Relaxed structures: YFe4P12

The amount of Se in YFe4P12 was varied, by putting it in place of one P atom in cells of 34 and 17 atoms. In each cell the atoms and the lattice relaxed.

YFe4P12 (Im-3), relaxed in PBEsol (our DFT code):
{"group": "Im-3", "cell": {"a": 7.701}, "sites": [["Fe", "8c", 0.25, 0.25, 0.25], ["P", "24g", 0, 0.3514, 0.1518], ["Y", "2a", 0, 0, 0]]}

YFe4P12 (Im-3), relaxed in BEEF-vdW (VASP):
{"group": "Im-3", "cell": {"a": 7.786}, "sites": [["Fe", "8c", 0.25, 0.25, 0.25], ["P", "24g", 0, 0.3526, 0.1492], ["Y", "2a", 0, 0, 0]]}

YFe4P12 (Im-3), relaxed in r2SCAN+rVV10 (our DFT code):
{"group": "Im-3", "cell": {"a": 7.741}, "sites": [["Fe", "8c", 0.25, 0.25, 0.25], ["P", "24g", 0, 0.3521, 0.1501], ["Y", "2a", 0, 0, 0]]}

YFe4P12 (Im-3), relaxed in HSE06 (our DFT code):
{"group": "Im-3", "cell": {"a": 7.709}, "sites": [["Fe", "8c", 0.25, 0.25, 0.25], ["P", "24g", 0, 0.3536, 0.1493], ["Y", "2a", 0, 0, 0]]}

Se substituting for P in YFe4P12 (Im-3), 4.17% Se, relaxed in r2SCAN (our DFT code):
34
Lattice="-7.7787 -0.0061 0 -0.0061 -7.7869 0 0 0 7.7857" pbc="T T T"
P -5.179 -6.632 0
Se -2.71 -6.642 0
P -2.732 -1.286 0
P -5.056 -1.178 0
Y 0 -0.102 0
P -7.778 -5.055 1.163
P -5.051 -3.891 1.157
P -2.727 -3.876 1.172
P -7.771 -2.75 1.176
Fe -5.835 -5.844 1.936
Fe -5.832 -1.95 1.947
Fe -1.945 -1.937 1.942
Fe -1.937 -5.817 1.982
P -6.613 -7.791 2.738
P -1.159 -7.783 2.744
P -3.89 -1.149 2.728
P -3.905 -6.621 2.755
P -6.623 -5.055 3.893
P -1.153 -5.041 3.893
Y -3.899 -3.86 3.893
P -6.623 -2.727 3.893
P -1.154 -2.718 3.893
P -6.613 -7.791 5.048
P -1.159 -7.783 5.041
P -3.905 -6.621 5.031
P -3.89 -1.149 5.057
Fe -5.835 -5.844 5.849
Fe -1.937 -5.817 5.804
Fe -5.832 -1.95 5.838
Fe -1.945 -1.937 5.844
P -7.778 -5.055 6.623
P -5.051 -3.891 6.628
P -2.727 -3.876 6.614
P -7.771 -2.75 6.61

Se substituting for P in YFe4P12 (Im-3), 4.17% Se, relaxed in PBEsol (our DFT code):
34
Lattice="-7.7193 -0.005 0 -0.005 -7.7283 0 0 0 7.7315" pbc="T T T"
P -5.142 -6.569 0
Se -2.692 -6.583 0
P -2.708 -1.291 0
P -5.022 -1.183 0
Y 0.001 -0.096 0
P -7.718 -5.023 1.169
P -5.026 -3.861 1.155
P -2.691 -3.848 1.17
P -7.712 -2.722 1.181
Fe -5.789 -5.797 1.926
Fe -5.787 -1.934 1.934
Fe -1.928 -1.922 1.93
Fe -1.923 -5.775 1.966
P -6.546 -7.731 2.713
P -1.163 -7.723 2.72
P -3.873 -6.565 2.724
P -3.86 -1.146 2.696
P -6.565 -5.03 3.866
P -1.149 -5.016 3.866
Y -3.868 -3.831 3.866
P -6.566 -2.691 3.866
P -1.151 -2.683 3.866
P -6.546 -7.731 5.019
P -1.163 -7.723 5.012
P -3.873 -6.565 5.008
P -3.86 -1.146 5.035
Fe -5.789 -5.797 5.806
Fe -1.923 -5.775 5.765
Fe -5.787 -1.934 5.798
Fe -1.928 -1.922 5.801
P -7.718 -5.023 6.562
P -5.026 -3.861 6.577
P -2.691 -3.848 6.562
P -7.712 -2.722 6.55

Se substituting for P in YFe4P12 (Im-3), 4.17% Se, relaxed in BEEF-vdW (VASP):
34
Lattice="-7.8097 -0.0059 0 -0.0059 -7.8186 0 0 0 7.8218" pbc="T T T"
P -5.206 -6.667 0
Se -2.724 -6.672 0
P -2.747 -1.292 0
P -5.073 -1.18 0
Y -7.809 -0.118 0
P -7.809 -5.073 1.163
P -5.066 -3.907 1.159
P -2.744 -3.891 1.174
P -7.803 -2.765 1.176
Fe -5.859 -5.866 1.948
Fe -1.944 -5.838 1.995
Fe -5.855 -1.958 1.957
Fe -1.951 -1.946 1.953
P -3.905 -1.15 2.747
P -6.644 -7.822 2.754
P -1.158 -7.813 2.761
P -3.92 -6.651 2.774
P -6.651 -5.068 3.911
P -1.151 -5.052 3.911
Y -3.913 -3.875 3.911
P -6.652 -2.743 3.911
P -1.154 -2.733 3.911
P -3.92 -6.651 5.048
P -6.644 -7.822 5.067
P -1.158 -7.813 5.061
P -3.905 -1.15 5.075
Fe -1.944 -5.838 5.826
Fe -5.859 -5.866 5.874
Fe -5.855 -1.958 5.865
Fe -1.951 -1.946 5.868
P -2.744 -3.891 6.648
P -7.803 -2.765 6.646
P -7.809 -5.073 6.659
P -5.066 -3.907 6.663

Se substituting for P in YFe4P12 (Im-3), 4.17% Se, relaxed in r2SCAN+rVV10 (our DFT code):
34
Lattice="-7.7619 -0.006 0 -0.006 -7.7701 0 0 0 7.7693" pbc="T T T"
P -5.166 -6.617 0
Se -2.706 -6.627 0
P -2.727 -1.284 0
P -5.045 -1.177 0
Y -0.001 -0.098 0
P -7.761 -5.045 1.162
P -5.042 -3.883 1.155
P -2.72 -3.868 1.17
P -7.755 -2.744 1.174
Fe -5.822 -5.831 1.933
Fe -5.82 -1.945 1.943
Fe -1.94 -1.933 1.938
Fe -1.933 -5.805 1.977
P -6.598 -7.774 2.731
P -1.158 -7.766 2.738
P -3.896 -6.607 2.748
P -3.882 -1.147 2.721
P -6.608 -5.045 3.885
P -1.151 -5.031 3.885
Y -3.891 -3.853 3.885
P -6.608 -2.72 3.885
P -1.152 -2.711 3.885
P -6.598 -7.774 5.038
P -1.158 -7.766 5.032
P -3.896 -6.607 5.022
P -3.882 -1.147 5.048
Fe -5.822 -5.831 5.837
Fe -1.933 -5.805 5.792
Fe -5.82 -1.945 5.826
Fe -1.94 -1.933 5.831
P -7.761 -5.045 6.607
P -5.042 -3.883 6.614
P -2.72 -3.868 6.6
P -7.755 -2.744 6.595

Se substituting for P in YFe4P12 (Im-3), 4.17% Se, relaxed in HSE06 (our DFT code):
34
Lattice="-7.7286 -0.0071 0 -0.0071 -7.7402 0 0 0 7.7381" pbc="T T T"
P -5.123 -6.596 0
Se -2.716 -6.612 0
P -2.724 -1.267 0
P -5.013 -1.169 0
Y -7.721 -0.121 0
P -7.727 -5.018 1.147
P -5.014 -3.868 1.139
P -2.717 -3.851 1.151
P -7.722 -2.746 1.163
Fe -5.796 -5.809 1.925
Fe -5.794 -1.939 1.936
Fe -1.932 -1.925 1.93
Fe -1.93 -5.782 1.966
P -6.578 -7.744 2.73
P -1.148 -7.735 2.735
P -3.882 -6.594 2.743
P -3.865 -1.133 2.719
P -6.591 -5.019 3.869
P -1.136 -5.001 3.869
Y -3.875 -3.839 3.869
P -6.59 -2.717 3.869
P -1.137 -2.707 3.869
P -6.578 -7.744 5.008
P -1.148 -7.735 5.003
P -3.882 -6.594 4.995
P -3.865 -1.133 5.019
Fe -5.796 -5.809 5.813
Fe -1.93 -5.782 5.772
Fe -5.794 -1.939 5.802
Fe -1.932 -1.925 5.808
P -7.727 -5.018 6.591
P -5.014 -3.868 6.599
P -2.717 -3.851 6.588
P -7.722 -2.746 6.575

Se substituting for P in YFe4P12 (Im-3), 8.33% Se, relaxed in r2SCAN (our DFT code):
17
Lattice="-3.9004 3.9005 3.9054 3.9004 -3.9005 3.9054 3.9119 3.912 -3.9054" pbc="T T T"
Fe 1.962 1.97 -1.947
P 2.762 3.925 -1.161
P 2.611 1.18 0
Se 5.104 1.166 0
P 0.01 2.746 1.167
P 2.762 3.925 1.161
P 0.007 5.076 1.151
Fe 1.962 1.97 1.947
Fe -1.934 1.978 1.988
P 3.911 -1.155 2.739
P 1.177 0.025 2.723
P 3.908 1.176 2.755
P 1.176 2.634 3.905
P -1.168 2.747 3.905
Y 3.902 3.829 3.905
P 1.177 0.025 5.088
Fe -1.934 1.978 5.823

Se substituting for P in YFe4P12 (Im-3), 8.33% Se, relaxed in PBEsol (our DFT code):
17
Lattice="-3.8696 3.872 3.8796 3.8696 -3.872 3.8796 3.8788 3.8812 -3.8796" pbc="T T T"
Fe 1.948 1.956 -1.936
P 2.724 3.895 -1.159
P 2.589 1.183 0
Se 5.059 1.166 0
P 0.008 2.718 1.172
P 2.724 3.895 1.159
P 0.007 5.046 1.155
Fe 1.948 1.956 1.936
Fe -1.922 1.961 1.972
P 3.878 -1.154 2.707
P 1.182 0.024 2.698
P 3.876 1.174 2.725
P 1.17 2.596 3.88
P -1.164 2.712 3.88
Y 3.871 3.808 3.88
P 1.182 0.024 5.061
Fe -1.922 1.961 5.787

Se substituting for P in YFe4P12 (Im-3), 8.33% Se, relaxed in BEEF-vdW (VASP):
17
Lattice="-3.9173 3.9179 3.927 3.9173 -3.9179 3.927 3.9282 3.9288 -3.927" pbc="T T T"
Fe 1.971 1.979 -1.958
P 2.779 3.943 -1.164
P 2.616 1.178 0
Se 5.124 1.168 0
P 0.01 2.76 1.167
P 2.779 3.943 1.164
P 0.007 5.096 1.151
Fe -1.942 1.989 2.003
Fe 1.971 1.979 1.958
P 1.176 0.026 2.741
P 3.927 -1.158 2.76
P 3.925 1.178 2.776
P 1.179 2.644 3.927
P -1.169 2.765 3.927
Y 3.922 3.84 3.927
P 1.176 0.026 5.113
Fe -1.942 1.989 5.851

Se substituting for P in YFe4P12 (Im-3), 8.33% Se, relaxed in r2SCAN+rVV10 (our DFT code):
17
Lattice="-3.8917 3.8918 3.8971 3.8917 -3.8918 3.8971 3.9029 3.9031 -3.8971" pbc="T T T"
Fe 1.958 1.966 -1.943
P 2.754 3.916 -1.159
P 2.607 1.178 0
Se 5.091 1.164 0
P 0.007 5.066 1.15
P 0.01 2.739 1.166
P 2.754 3.916 1.159
Fe 1.958 1.966 1.943
Fe -1.93 1.973 1.983
P 3.902 -1.153 2.731
P 1.175 0.025 2.717
P 3.899 1.174 2.748
P 1.174 2.627 3.897
P -1.165 2.739 3.897
Y 3.893 3.825 3.897
P 1.175 0.025 5.078
Fe -1.93 1.973 5.811

Se substituting for P in YFe4P12 (Im-3), 8.33% Se, relaxed in HSE06 (our DFT code):
17
Lattice="-3.8736 3.8747 3.8806 3.8736 -3.8747 3.8806 3.8869 3.8881 -3.8806" pbc="T T T"
Fe 1.952 1.962 -1.936
P 2.748 3.904 -1.146
P 2.617 1.172 0
Se 5.05 1.153 0
Y 0.014 7.655 0
P 2.748 3.904 1.146
P 0.006 5.031 1.141
P 0.012 2.734 1.15
Fe 1.952 1.962 1.936
Fe -1.926 1.967 1.972
P 3.886 -1.14 2.73
P 1.161 0.03 2.717
P 3.879 1.156 2.739
P 1.162 2.631 3.881
P -1.148 2.736 3.881
P 1.161 0.03 5.044
Fe -1.926 1.967 5.789
